Orthorhombic Fr2Sb3 from first principles

This crystal was derived from Fr2Bi3 (Fmmm; itself a constructed crystal) by replacing Bi by Sb.

We optimised the atoms and lattice with plane-wave PBEsol in VASP, keeping the symmetry. We then ran the hybrid HSE06 (VASP) on the result.

Computing times, on virtual CPUs of a shared Intel Xeon server
Method | k-points | One run
PBEsol (VASP) | 5×5×5 | 3.9 min on 4 CPUs
B3PW91 (VASP) | 3×3×3 | 5.4 min on 16 CPUs
HSE06 (VASP) | 3×3×3 | 11 min on 16 CPUs
One run is the wall time to compute the 10-atom cell from scratch, at fixed geometry with those k-points, plus any analysis of its bands, orbitals and charges, which differs between methods.

The cell's proportions changed by 24% as it relaxed. Spin-orbit coupling is left out of the properties listed below, though the crystal holds Sb.

{"space_group": "Fmmm (No. 69)", "abc_angstrom": [10.054, 11.445, 16.913], "angles": [90, 90, 90], "sites": [["Sb", "8i", 0, 0, 0.3354], ["Sb", "16n", 0.2608, 0, 0.0821], ["Fr", "8f", 0.25, 0.25, 0.25], ["Fr", "8h", 0, 0.2456, 0]]}

Property | Method and value
Band gap (eV) | PBEsol gives 0.21, HSE06 gives 0.57
Formation energy (eV/atom) | PBEsol gives −0.296
Volume per atom (Å³) | PBEsol gives 48.65

The PBEsol gap is so narrow that the bands may be crossed or inverted. r2SCAN in the program VASP has no result, as it relaxes the parent to another structure. The machine-learned potential PET-MAD-S 1.6 has no result, as it relaxes the parent to another structure.